Relaxed structures: amorphous Si0.7Tb0.3O1.13N0.48 on GaN

The learned potential PET-MAD made the insulator by melting and quenching. DFT then relaxed each cell, the stacks only partly.

A periodic stack with two interfaces, and hydrogen caps where the channel is cut (Ga120H18N144O58Si32Tb14), relaxed in r2SCAN:
386
Lattice="9.5674 5.5237 0 -9.5674 5.5237 0 0 0 46.7332" pbc="T T T"
Ga -1.565 2.737 0.029
Ga -3.234 5.486 -0.004
Ga 4.728 2.762 0.082
Ga -6.416 5.497 0.071
Ga 1.556 2.736 0.182
N 7.902 4.599 0.506
N -4.818 4.558 0.636
N 1.522 4.607 0.606
N 4.716 4.614 0.635
N -0.032 7.393 0.576
N 6.351 7.354 0.605
N -0.011 1.777 0.716
N 3.152 1.823 0.742
N -1.603 4.591 0.68
N -3.232 7.353 0.652
N 3.142 7.39 0.65
N 1.535 10.118 0.675
Ga 7.958 4.608 2.528
Ga -0.006 1.826 2.627
Ga -4.784 4.592 2.587
Ga -1.591 4.601 2.597
Ga 1.587 4.615 2.586
Ga 4.778 4.612 2.568
Ga -6.378 7.361 2.646
Ga -3.192 7.363 2.592
Ga -0.002 7.374 2.561
Ga 3.184 7.374 2.583
Ga 6.373 7.36 2.559
Ga 1.582 10.126 2.596
N 0 0 3.237
N -4.784 2.762 3.237
N -1.595 2.762 3.237
N 1.595 2.762 3.237
N 4.784 2.762 3.237
N -6.378 5.524 3.237
N -3.189 5.524 3.237
N 0 5.524 3.237
N 3.189 5.524 3.237
N 6.378 5.524 3.237
N -1.595 8.286 3.237
N 1.595 8.286 3.237
Ga 0 0 5.194
Ga -4.784 2.762 5.194
Ga -1.595 2.762 5.194
Ga 1.595 2.762 5.194
Ga 4.784 2.762 5.194
Ga -6.378 5.524 5.194
Ga -3.189 5.524 5.194
Ga 0 5.524 5.194
Ga 3.189 5.524 5.194
Ga 6.378 5.524 5.194
Ga -1.595 8.286 5.194
Ga 1.595 8.286 5.194
N -3.189 1.841 5.835
N 0 1.841 5.835
N 3.189 1.841 5.835
N -7.973 4.603 5.835
N -4.784 4.603 5.835
N -1.595 4.603 5.835
N 1.595 4.603 5.835
N 4.784 4.603 5.835
N 7.973 4.603 5.835
N -3.189 7.365 5.835
N 0 7.365 5.835
N 3.189 7.365 5.835
Ga -3.189 1.841 7.791
Ga 0 1.841 7.791
Ga 3.189 1.841 7.791
Ga -7.973 4.603 7.791
Ga -4.784 4.603 7.791
Ga -1.595 4.603 7.791
Ga 1.595 4.603 7.791
Ga 4.784 4.603 7.791
Ga 7.973 4.603 7.791
Ga -3.189 7.365 7.791
Ga 0 7.365 7.791
Ga 3.189 7.365 7.791
N 0 0 8.432
N -4.784 2.762 8.432
N -1.595 2.762 8.432
N 1.595 2.762 8.432
N 4.784 2.762 8.432
N -6.378 5.524 8.432
N -3.189 5.524 8.432
N 0 5.524 8.432
N 3.189 5.524 8.432
N 6.378 5.524 8.432
N -1.595 8.286 8.432
N 1.595 8.286 8.432
Ga 0 0 10.389
Ga -4.784 2.762 10.389
Ga -1.595 2.762 10.389
Ga 1.595 2.762 10.389
Ga 4.784 2.762 10.389
Ga -6.378 5.524 10.389
Ga -3.189 5.524 10.389
Ga 0 5.524 10.389
Ga 3.189 5.524 10.389
Ga 6.378 5.524 10.389
Ga -1.595 8.286 10.389
Ga 1.595 8.286 10.389
N -3.189 1.841 11.029
N 0 1.841 11.029
N 3.189 1.841 11.029
N -7.973 4.603 11.029
N -4.784 4.603 11.029
N -1.595 4.603 11.029
N 1.595 4.603 11.029
N 4.784 4.603 11.029
N 7.973 4.603 11.029
N -3.189 7.365 11.029
N 0 7.365 11.029
N 3.189 7.365 11.029
H -3.189 1.841 12.049
H 0 1.841 12.049
H 3.189 1.841 12.049
H -7.973 4.603 12.049
H -1.595 4.603 12.049
H 4.784 4.603 12.049
H -3.189 7.365 12.049
H 0 7.365 12.049
H 3.189 7.365 12.049
H -3.189 1.841 16.009
H 0 1.841 16.009
H 3.189 1.841 16.009
H -7.973 4.603 16.009
H -1.595 4.603 16.009
H 4.784 4.603 16.009
H -3.189 7.365 16.009
H 0 7.365 16.009
H 3.189 7.365 16.009
N -3.189 1.841 17.029
N 0 1.841 17.029
N 3.189 1.841 17.029
N -7.973 4.603 17.029
N -4.784 4.603 17.029
N -1.595 4.603 17.029
N 1.595 4.603 17.029
N 4.784 4.603 17.029
N 7.973 4.603 17.029
N -3.189 7.365 17.029
N 0 7.365 17.029
N 3.189 7.365 17.029
Ga 0 0 17.669
Ga -4.784 2.762 17.669
Ga -1.595 2.762 17.669
Ga 1.595 2.762 17.669
Ga 4.784 2.762 17.669
Ga -6.378 5.524 17.669
Ga -3.189 5.524 17.669
Ga 0 5.524 17.669
Ga 3.189 5.524 17.669
Ga 6.378 5.524 17.669
Ga -1.595 8.286 17.669
Ga 1.595 8.286 17.669
N 0 0 19.626
N -4.784 2.762 19.626
N -1.595 2.762 19.626
N 1.595 2.762 19.626
N 4.784 2.762 19.626
N -6.378 5.524 19.626
N -3.189 5.524 19.626
N 0 5.524 19.626
N 3.189 5.524 19.626
N 6.378 5.524 19.626
N -1.595 8.286 19.626
N 1.595 8.286 19.626
Ga -3.189 1.841 20.266
Ga 0 1.841 20.266
Ga 3.189 1.841 20.266
Ga -7.973 4.603 20.266
Ga -4.784 4.603 20.266
Ga -1.595 4.603 20.266
Ga 1.595 4.603 20.266
Ga 4.784 4.603 20.266
Ga 7.973 4.603 20.266
Ga -3.189 7.365 20.266
Ga 0 7.365 20.266
Ga 3.189 7.365 20.266
N -3.189 1.841 22.223
N 0 1.841 22.223
N 3.189 1.841 22.223
N -7.973 4.603 22.223
N -4.784 4.603 22.223
N -1.595 4.603 22.223
N 1.595 4.603 22.223
N 4.784 4.603 22.223
N 7.973 4.603 22.223
N -3.189 7.365 22.223
N 0 7.365 22.223
N 3.189 7.365 22.223
Ga 0 0 22.863
Ga -4.784 2.762 22.863
Ga -1.595 2.762 22.863
Ga 1.595 2.762 22.863
Ga 4.784 2.762 22.863
Ga -6.378 5.524 22.863
Ga -3.189 5.524 22.863
Ga 0 5.524 22.863
Ga 3.189 5.524 22.863
Ga 6.378 5.524 22.863
Ga -1.595 8.286 22.863
Ga 1.595 8.286 22.863
N 0 0 24.82
N -4.784 2.762 24.82
N -1.595 2.762 24.82
N 1.595 2.762 24.82
N 4.784 2.762 24.82
N -6.378 5.524 24.82
N -3.189 5.524 24.82
N 0 5.524 24.82
N 3.189 5.524 24.82
N 6.378 5.524 24.82
N -1.595 8.286 24.82
N 1.595 8.286 24.82
Ga -0.004 1.817 25.419
Ga -1.584 4.602 25.434
Ga 1.598 4.617 25.445
Ga 4.788 4.608 25.439
Ga -6.363 7.354 25.443
Ga -3.183 7.373 25.435
Ga 6.384 7.357 25.448
Ga -7.959 4.597 25.519
Ga -4.802 4.599 25.483
Ga 7.983 4.616 25.477
Ga 0.025 7.383 25.532
Ga 3.175 7.385 25.48
N 0.041 1.795 27.349
N -3.121 1.83 27.368
N 3.227 1.876 27.414
N -7.875 4.633 27.436
N -1.565 4.613 27.405
N 4.801 4.606 27.361
N -3.174 7.357 27.401
N 3.195 7.401 27.398
N -1.538 10.155 27.414
N -4.776 4.615 27.501
N 1.604 4.614 27.463
N 0.068 7.392 27.529
Ga 1.591 2.741 27.795
Ga -3.161 5.514 27.865
Ga -1.541 2.721 27.99
Ga 4.808 2.795 27.997
Ga 3.232 5.567 27.984
Ga -1.548 8.318 28.043
Ga 4.824 8.255 28.032
Ga -9.482 5.497 28.13
Ga 0.004 5.548 28.087
Ga 6.428 5.524 28.06
Ga -6.363 5.592 28.252
Ga 1.728 8.4 28.364
O -0.945 2.835 29.69
O 3.336 5.804 29.826
O 5.108 7.823 29.752
O -1.983 8.431 29.789
N 6.05 5.264 29.908
O -9.182 5.484 29.898
O -4.639 8.264 29.931
O -0.05 5.328 29.98
N -6.48 6.004 30.109
N 1.896 8.676 30.23
Si 4.821 6.372 30.356
Si 6.362 3.684 30.458
Si -1.046 4.128 30.607
O -2.575 4.73 30.576
Si -7.893 4.859 30.718
Si -5.462 7.089 30.973
Tb 1.556 6.397 31.263
O -4.107 6.492 31.626
Si -3.514 5.029 31.929
O 4.547 6.573 31.935
O -2.977 9.187 32.032
O 3.584 2.548 32.131
O -0.61 3.792 32.111
O -4.628 4.002 32.287
O 2.232 4.683 32.303
N -7.914 4.972 32.376
Si 3.239 3.797 33.121
O -2.369 5.308 33.156
Tb 3 8.823 33.221
O 1.375 7.055 33.346
O 6.811 5.863 33.411
Si 5.127 6.303 33.437
Si -2.315 9.67 33.433
Si -1.163 4.176 33.609
O -0.734 9.791 33.57
O 4.472 4.827 33.744
Si -8.796 5.126 33.826
N 0.136 1.186 34.247
N -2.096 2.905 34.359
N 4.764 7.585 34.387
Si -1.508 1.272 34.468
O -3.081 8.74 34.5
O 2.968 3.163 34.585
N 0.003 4.811 34.614
Si 0.665 6.407 34.721
Si -3.717 3.172 35.04
N 1.808 9.781 34.952
O -4.25 4.737 35.135
Tb -2.692 6.641 35.143
O -0.644 7.343 35.108
Tb 1.139 2.889 35.72
O 7.505 5.951 35.736
Tb 4.643 3.9 36.027
O 1.63 6.642 36.021
Tb -6.233 4.8 36.472
O -3.629 2.87 36.638
O -7.194 6.718 36.611
O -4.01 7.482 36.76
Tb 0.275 8.552 36.837
O 4.998 5.895 36.966
Si 8.067 5.357 37.211
O 2.829 4.188 37.334
N -2.077 9.296 37.324
N 0.153 10.769 37.272
Si 5.886 7.109 37.616
O -1.853 6.618 37.804
Si 1.308 0.796 37.856
Tb 2.992 6.411 37.858
Si -2.89 7.978 37.879
O 2.372 8.622 37.857
N 0.535 2.349 38.006
N 7.439 6.687 38.178
O -1.632 3.92 38.347
Si -1.027 2.404 38.65
Si -1.172 5.438 38.784
O 0.431 5.52 38.8
O 4.924 7.605 38.809
N -7.208 5.517 38.964
O -3.762 8.23 39.228
Tb 1.838 3.858 39.278
Si 2.015 9.393 39.33
N 0.467 8.903 39.731
O 3.451 5.636 40.066
O -1.907 5.69 40.199
O -0.817 2.288 40.263
O 3.23 9.077 40.438
O 2.142 2.172 40.649
Si -3.607 8.472 40.835
Tb 4.979 7.849 40.894
Si -0.368 9.141 41.141
Tb -6.295 5.79 41.173
O -2.019 8.672 41.166
O -3.987 6.892 41.361
Si -2.835 5.715 41.501
Si -0.949 1.428 41.636
Si 3.708 5.008 41.59
O 8.769 5.288 41.58
N 5.157 4.117 41.692
O -3.696 4.347 41.727
N 2.125 4.481 42.048
Si 1.813 2.819 42.12
O -2.482 1.694 42.156
O 4.088 6.445 42.549
O 0.083 8.381 42.49
N 0.284 2.138 42.646
O -7.568 4.844 42.616
O -1.796 6.058 42.703
O 3.007 1.94 42.899
Tb 7.252 4.369 43.344
Tb 1.361 6.719 43.434
Tb -2.93 3.368 43.822
Si -7.906 4.747 44.184
Si 0.097 1.79 44.336
Si 4.478 6.342 44.285
Si -1.832 6.379 44.33
Si -6.447 7.239 44.506
N 5.913 5.504 44.668
N -9.419 5.59 44.681
O -1.945 8.009 44.733
O -0.258 5.985 44.808
O 4.833 7.963 44.755
O 1.605 8.711 44.811
N -1.201 2.627 44.94
N -3.001 5.36 44.901
N -6.591 5.617 44.933
N 2.963 5.918 44.852
O 1.602 2.432 44.982
O 4.351 2.565 45.035
Ga 6.271 5.53 46.554
Ga -0.071 5.532 46.709
Ga 3.11 5.533 46.661
Ga 4.739 8.248 46.716
Ga -1.676 8.263 46.686
Ga 1.587 8.325 46.691
Ga -0.026 11.025 46.654

A periodic stack with two interfaces, and hydrogen caps where the channel is cut (Ga120H18N144O58Si32Tb14), relaxed in r2SCAN:
386
Lattice="9.5674 5.5237 0 -9.5674 5.5237 0 0 0 46.1759" pbc="T T T"
Ga 1.649 2.717 0.031
Ga 1.61 8.27 0.047
Ga 0.019 5.441 0.145
Ga 9.439 5.566 0.115
Ga -1.591 2.723 0.223
N -4.794 4.617 0.55
N -3.185 7.305 0.537
N 1.647 4.591 0.642
N -0.043 7.332 0.551
N 3.229 7.346 0.625
N 6.345 7.359 0.576
N 0.022 1.875 0.701
N 4.737 4.386 0.715
N -1.602 4.573 0.65
N 7.852 4.62 0.716
N -6.404 7.272 0.705
N 1.475 10.099 0.68
Ga -4.781 4.608 2.517
Ga -3.199 7.358 2.514
Ga 0.015 1.846 2.642
Ga -1.61 4.613 2.613
Ga 1.615 4.599 2.594
Ga 4.776 4.564 2.605
Ga 7.949 4.602 2.615
Ga -6.368 7.356 2.6
Ga -0.01 7.373 2.569
Ga 3.205 7.36 2.567
Ga 6.355 7.358 2.578
Ga 1.586 10.129 2.606
N 0 0 3.237
N -4.784 2.762 3.237
N -1.595 2.762 3.237
N 1.595 2.762 3.237
N 4.784 2.762 3.237
N -6.378 5.524 3.237
N -3.189 5.524 3.237
N 0 5.524 3.237
N 3.189 5.524 3.237
N 6.378 5.524 3.237
N -1.595 8.286 3.237
N 1.595 8.286 3.237
Ga 0 0 5.194
Ga -4.784 2.762 5.194
Ga -1.595 2.762 5.194
Ga 1.595 2.762 5.194
Ga 4.784 2.762 5.194
Ga -6.378 5.524 5.194
Ga -3.189 5.524 5.194
Ga 0 5.524 5.194
Ga 3.189 5.524 5.194
Ga 6.378 5.524 5.194
Ga -1.595 8.286 5.194
Ga 1.595 8.286 5.194
N -3.189 1.841 5.835
N 0 1.841 5.835
N 3.189 1.841 5.835
N -7.973 4.603 5.835
N -4.784 4.603 5.835
N -1.595 4.603 5.835
N 1.595 4.603 5.835
N 4.784 4.603 5.835
N 7.973 4.603 5.835
N -3.189 7.365 5.835
N 0 7.365 5.835
N 3.189 7.365 5.835
Ga -3.189 1.841 7.792
Ga 0 1.841 7.792
Ga 3.189 1.841 7.792
Ga -7.973 4.603 7.792
Ga -4.784 4.603 7.792
Ga -1.595 4.603 7.792
Ga 1.595 4.603 7.792
Ga 4.784 4.603 7.792
Ga 7.973 4.603 7.792
Ga -3.189 7.365 7.792
Ga 0 7.365 7.792
Ga 3.189 7.365 7.792
N 0 0 8.432
N -4.784 2.762 8.432
N -1.595 2.762 8.432
N 1.595 2.762 8.432
N 4.784 2.762 8.432
N -6.378 5.524 8.432
N -3.189 5.524 8.432
N 0 5.524 8.432
N 3.189 5.524 8.432
N 6.378 5.524 8.432
N -1.595 8.286 8.432
N 1.595 8.286 8.432
Ga 0 0 10.389
Ga -4.784 2.762 10.389
Ga -1.595 2.762 10.389
Ga 1.595 2.762 10.389
Ga 4.784 2.762 10.389
Ga -6.378 5.524 10.389
Ga -3.189 5.524 10.389
Ga 0 5.524 10.389
Ga 3.189 5.524 10.389
Ga 6.378 5.524 10.389
Ga -1.595 8.286 10.389
Ga 1.595 8.286 10.389
N -3.189 1.841 11.029
N 0 1.841 11.029
N 3.189 1.841 11.029
N -7.973 4.603 11.029
N -4.784 4.603 11.029
N -1.595 4.603 11.029
N 1.595 4.603 11.029
N 4.784 4.603 11.029
N 7.973 4.603 11.029
N -3.189 7.365 11.029
N 0 7.365 11.029
N 3.189 7.365 11.029
H -3.189 1.841 12.049
H 0 1.841 12.049
H 3.189 1.841 12.049
H -7.973 4.603 12.049
H -1.595 4.603 12.049
H 4.784 4.603 12.049
H -3.189 7.365 12.049
H 0 7.365 12.049
H 3.189 7.365 12.049
H -3.189 1.841 16.009
H 0 1.841 16.009
H 3.189 1.841 16.009
H -7.973 4.603 16.009
H -1.595 4.603 16.009
H 4.784 4.603 16.009
H -3.189 7.365 16.009
H 0 7.365 16.009
H 3.189 7.365 16.009
N -3.189 1.841 17.029
N 0 1.841 17.029
N 3.189 1.841 17.029
N -7.973 4.603 17.029
N -4.784 4.603 17.029
N -1.595 4.603 17.029
N 1.595 4.603 17.029
N 4.784 4.603 17.029
N 7.973 4.603 17.029
N -3.189 7.365 17.029
N 0 7.365 17.029
N 3.189 7.365 17.029
Ga 0 0 17.669
Ga -4.784 2.762 17.669
Ga -1.595 2.762 17.669
Ga 1.595 2.762 17.669
Ga 4.784 2.762 17.669
Ga -6.378 5.524 17.669
Ga -3.189 5.524 17.669
Ga 0 5.524 17.669
Ga 3.189 5.524 17.669
Ga 6.378 5.524 17.669
Ga -1.595 8.286 17.669
Ga 1.595 8.286 17.669
N 0 0 19.626
N -4.784 2.762 19.626
N -1.595 2.762 19.626
N 1.595 2.762 19.626
N 4.784 2.762 19.626
N -6.378 5.524 19.626
N -3.189 5.524 19.626
N 0 5.524 19.626
N 3.189 5.524 19.626
N 6.378 5.524 19.626
N -1.595 8.286 19.626
N 1.595 8.286 19.626
Ga -3.189 1.841 20.266
Ga 0 1.841 20.266
Ga 3.189 1.841 20.266
Ga -7.973 4.603 20.266
Ga -4.784 4.603 20.266
Ga -1.595 4.603 20.266
Ga 1.595 4.603 20.266
Ga 4.784 4.603 20.266
Ga 7.973 4.603 20.266
Ga -3.189 7.365 20.266
Ga 0 7.365 20.266
Ga 3.189 7.365 20.266
N -3.189 1.841 22.223
N 0 1.841 22.223
N 3.189 1.841 22.223
N -7.973 4.603 22.223
N -4.784 4.603 22.223
N -1.595 4.603 22.223
N 1.595 4.603 22.223
N 4.784 4.603 22.223
N 7.973 4.603 22.223
N -3.189 7.365 22.223
N 0 7.365 22.223
N 3.189 7.365 22.223
Ga 0 0 22.863
Ga -4.784 2.762 22.863
Ga -1.595 2.762 22.863
Ga 1.595 2.762 22.863
Ga 4.784 2.762 22.863
Ga -6.378 5.524 22.863
Ga -3.189 5.524 22.863
Ga 0 5.524 22.863
Ga 3.189 5.524 22.863
Ga 6.378 5.524 22.863
Ga -1.595 8.286 22.863
Ga 1.595 8.286 22.863
N 0 0 24.82
N -4.784 2.762 24.82
N -1.595 2.762 24.82
N 1.595 2.762 24.82
N 4.784 2.762 24.82
N -6.378 5.524 24.82
N -3.189 5.524 24.82
N 0 5.524 24.82
N 3.189 5.524 24.82
N 6.378 5.524 24.82
N -1.595 8.286 24.82
N 1.595 8.286 24.82
Ga -0.01 1.841 25.449
Ga -3.179 1.851 25.42
Ga -4.784 4.608 25.411
Ga 3.177 7.373 25.441
Ga -7.979 4.613 25.501
Ga -1.587 4.604 25.457
Ga 1.592 4.623 25.47
Ga 4.78 4.596 25.459
Ga -6.357 7.361 25.482
Ga -3.179 7.373 25.474
Ga 0 7.372 25.5
Ga -1.578 10.13 25.494
N -3.145 1.892 27.328
N -4.78 4.638 27.313
N 0.017 1.915 27.406
N -1.56 4.633 27.386
N 4.782 4.594 27.402
N -3.143 7.391 27.422
N 0.014 7.404 27.446
N 3.168 7.398 27.366
N 1.618 4.647 27.497
N -7.984 4.694 27.469
N 8.028 4.665 27.477
N -6.325 7.391 27.532
Ga -4.771 2.792 27.894
Ga 1.624 2.792 27.893
Ga -3.168 5.529 27.945
Ga 6.392 5.573 27.939
Ga 3.235 5.588 28.023
Ga -1.603 2.824 28.069
Ga -6.335 5.507 28.086
Ga -0.032 5.57 28.144
Ga -1.555 8.327 28.138
Ga 1.603 8.355 28.115
Ga 0.019 0.126 28.173
Ga -4.681 8.306 28.155
O -3.322 5.156 29.735
O 6.031 5.804 29.689
N -4.762 2.793 29.78
O -1.445 2.863 29.893
O -6.043 5.18 29.895
O 3.438 5.894 29.936
O 1.54 8.489 29.911
O 0.208 0.718 30
O -0.086 5.576 29.955
O -4.331 8.363 29.985
O -1.668 8.435 29.956
Si -4.661 4.4 30.325
Si 4.896 6.756 30.317
Si -0.703 1.834 30.956
Si -2.936 8.298 30.954
O 2.477 2.86 31.097
Tb 1.37 6.655 31.148
Tb -8.132 4.779 31.414
Tb 4.065 4.197 31.503
Tb -1.679 4.888 31.564
O -4.229 4.326 31.874
O 5.022 6.361 31.888
N 7.836 6.515 31.941
O -2.868 6.973 31.9
N 0.024 2.931 32.084
N 6.302 3.973 32.148
Si 6.526 5.657 32.392
Si 1.657 3.22 32.475
O 1.09 8.446 32.545
O -0.307 6.342 32.628
N -6.47 5.515 32.673
N 2.182 4.888 32.83
Si -5.174 4.648 33.204
O 0.646 0.439 33.375
O -2.18 3.884 33.601
Si 0.138 7.612 33.569
N 2.427 2.413 33.915
Si -7.395 6.175 33.93
Tb -0.952 1.935 33.976
O -5.461 3.327 34.025
O 6.369 5.987 33.983
Tb -3.065 7.841 34.011
O -4.114 5.595 34.123
O -1.056 8.415 34.205
Si 1.591 5.316 34.378
O 1.287 6.933 34.623
O 0.211 4.445 34.662
O 4.726 3.845 34.755
Si -2.883 4.696 34.785
Si 5.443 5.42 35.245
Si 3.252 3.13 35.307
O -7.135 5.379 35.323
O -2.05 5.971 35.395
N 4.197 6.438 35.705
Tb 2.943 8.579 35.797
N 2.295 4.545 35.913
O -3.273 3.697 35.979
O 0.402 2.308 36.084
Si 0.534 3.915 36.221
O 6.629 5.021 36.223
O 3.41 2.118 36.513
O 0.929 9.499 36.936
Si 3.388 5.724 37.013
Si -1.51 5.95 37.018
O -0.893 7.448 37.031
N -0.352 4.744 37.345
Tb -7.876 6.25 37.285
O 2.258 6.927 37.415
Si -3.418 3.98 37.62
Si -0.256 8.758 37.746
O -5.123 3.916 37.761
N -2.869 5.569 37.987
Tb 6.895 5.983 38.125
N 4.385 5.288 38.25
O -0.318 0.838 38.356
O -2.752 2.738 38.359
O -1.481 9.535 38.441
Si 1.817 7.214 39.007
O 0.476 8.164 39.13
Si -5.738 4.038 39.329
N -6.67 5.462 39.407
Tb -4.302 6.752 39.554
O 3.059 8.145 39.557
Tb -0.435 4.362 39.675
N 1.401 5.727 39.669
Si 4.571 4.709 39.829
Si -0.001 1.253 39.877
N 1.038 2.572 39.882
N 3.927 3.153 40.102
N 6.246 5.093 40.203
O -4.486 4.425 40.327
O -1.466 1.534 40.586
O -2.62 7.377 40.588
Tb -1.431 9.025 40.591
O -8.966 5.505 40.739
Si 2.443 2.847 40.883
Si -7.325 5.554 40.996
O 3.829 5.67 41.008
Si 2.165 5.664 41.149
Si 6.874 6.217 41.294
O -1.514 4.707 41.843
N 1.827 4.16 41.946
N -6.85 6.96 41.917
O -6.943 4.292 42
N 1.937 7.028 42.048
O 5.986 7.335 42.031
Tb -3.717 4.06 42.445
O 7.567 5.151 42.364
Tb 4.091 6.817 43.095
O 0.287 9.86 43.061
Si -1.287 5.31 43.351
O -0.415 6.721 43.495
Si 1.192 7 43.49
Si 1.882 9.775 43.485
Si 1.41 4.113 43.592
Si -6.576 7.081 43.666
Si -1.142 10.292 43.695
O -0.169 4.302 44.128
N -2.747 5.246 44.131
O -4.754 3.07 44.151
N 1.937 2.749 44.345
N -6.991 5.541 44.336
O 1.947 5.615 44.263
O -5.112 7.518 44.283
N 1.874 8.289 44.353
O -1.852 9.032 44.402
O 8.638 6.038 44.658
O 4.815 5.753 44.802
Ga -3.178 5.493 45.921
Ga -4.795 2.801 45.993
Ga 3.322 5.498 46.129
Ga -4.845 8.108 46.051
Ga -1.664 8.345 46.116
Ga -6.474 5.468 46.158
Ga 6.187 5.47 46.159
